Relaxed surfaces of MgCdS2 (P-4m2)

Miller indices refer to the conventional cell with roughly a = 4.1 Å, c = 5.8 Å. A slab's termination, or an adsorbate's site, needn't be the most stable one. Unless it was free, the lattice is the bulk crystal's, which may come from another functional.

A (100) slab (4 Cd, 4 Mg and 8 S atoms), relaxed in r2SCAN with the first 8 atoms held:
16
Lattice="4.0869 0 0 0 5.7432 0 0 0 28.684" pbc="T T F"
Mg 0 0 11.277
S 2.043 1.359 11.277
Cd 2.043 2.872 13.32
S 0 4.384 13.32
Mg 0 0 15.364
S 2.043 1.359 15.364
Cd 2.043 2.872 17.407
S 0 4.384 17.407
S 2.043 1.422 7.058
Mg 0 0.327 7.559
Cd 2.043 2.826 9.154
S 0 4.356 9.253
S 2.043 1.332 19.438
Mg 0 5.724 19.503
Cd 2.043 3.22 21.066
S 0 4.462 21.577

A (112) slab (7 Cd, 7 Mg and 14 S atoms), relaxed in r2SCAN:
28
Lattice="5.7797 0 0 0 8.148 0 0 0 26.7102" pbc="T T F"
S 1.477 8.09 7.068
S 1.362 4.132 7.188
Mg 2.618 6.089 7.63
Cd 2.565 2.056 7.666
Mg 0.047 4.06 9.222
S 4.399 6.053 9.244
Cd 0.091 8.135 9.171
S 4.405 2.064 9.363
S 1.502 3.984 11.238
S 1.489 0.024 11.348
Mg 2.955 1.998 11.349
Cd 2.943 6.085 11.343
S 4.411 1.936 13.309
Cd 0.09 4.022 13.355
S 4.411 6.109 13.401
Mg 0.072 8.096 13.355
Cd 2.943 1.96 15.367
Mg 2.955 6.047 15.361
S 1.489 8.021 15.362
S 1.502 4.061 15.472
S 4.405 5.981 17.348
S 4.399 1.992 17.467
Mg 0.047 3.985 17.488
Cd 0.091 8.058 17.539
Cd 2.565 5.989 19.045
Mg 2.618 1.956 19.081
S 1.362 3.913 19.522
S 1.477 8.103 19.642

A (001) slab (6 Cd, 6 Mg and 12 S atoms), relaxed in r2SCAN:
24
Lattice="5.7797 0 0 0 5.7797 0 0 0 31.6097" pbc="T T F"
Cd 2.89 0 8.349
S 4.517 1.628 8.675
S 1.262 4.152 8.675
Mg 0 0 10.056
Mg 2.89 2.89 10.056
S 1.472 1.418 11.422
S 4.308 4.361 11.422
Cd 0 2.89 12.891
Cd 2.89 0 12.977
S 4.352 1.462 14.446
S 1.428 4.318 14.446
Mg 0 0 15.805
Mg 2.89 2.89 15.805
S 1.462 1.428 17.163
S 4.318 4.352 17.163
Cd 0 2.89 18.633
Cd 2.89 0 18.719
S 4.361 1.472 20.188
S 1.418 4.308 20.188
Mg 0 0 21.554
Mg 2.89 2.89 21.554
S 1.628 1.262 22.935
S 4.152 4.517 22.935
Cd 0 2.89 23.26

A (113) slab (14 Cd, 14 Mg and 28 S atoms), relaxed in r2SCAN with the first 22 atoms held:
56
Lattice="10.7934 0 0 -3.0949 11.1373 0 0 0 25.5519" pbc="T T F"
S 7.648 0.626 10.717
S 6.101 6.194 10.717
Cd 8.453 5.348 11.18
Cd 6.905 10.917 11.18
S 0.785 1.718 11.643
S -0.762 7.287 11.643
Mg 3.056 0.849 11.978
Mg 1.509 6.418 11.978
S 4.553 2.765 12.313
S 3.006 8.334 12.313
Cd 6.905 1.919 12.776
Cd 5.358 7.488 12.776
S 8.484 3.857 13.239
S 6.936 9.426 13.239
Mg -0.039 2.989 13.574
Mg -1.586 8.557 13.574
S 1.458 4.904 13.909
S -0.089 10.473 13.909
Cd 3.81 4.058 14.372
Cd 2.263 9.627 14.372
S 6.936 0.428 14.835
S 5.389 5.996 14.835
S -0.176 8.152 7.288
S 1.59 1.519 7.575
S 3.746 8.815 8.316
Mg -1.062 10.347 8.258
Cd 3.872 1.707 8.415
S 5.551 3.405 8.38
Cd 1.859 7.233 8.372
S 9.277 4.243 9.059
Mg 5.757 7.971 9.126
Mg 7.593 2.558 9.222
S 7.627 9.427 9.191
Cd -1.412 7.489 9.254
Cd 0.723 3.076 9.406
S 2.219 5.219 9.922
S 0.72 10.795 9.99
Mg 2.961 9.897 10.334
Mg 4.515 4.365 10.361
Mg 7.697 5.195 15.216
Mg 6.159 10.857 15.187
S 0.003 1.605 15.639
S -1.674 7.154 15.567
Cd 2.406 0.552 16.145
Cd 1.904 5.314 16.333
S 2.356 7.909 16.314
Mg 6.064 2.126 16.371
Mg 4.695 7.701 16.375
S 3.733 2.705 16.509
Cd -0.855 3.462 17.181
S 7.504 3.806 17.183
Cd 8.123 8.956 17.155
S 5.816 9.564 17.229
Mg 0.114 7.636 17.27
S -0.586 9.889 17.968
S 0.437 5.298 18.252
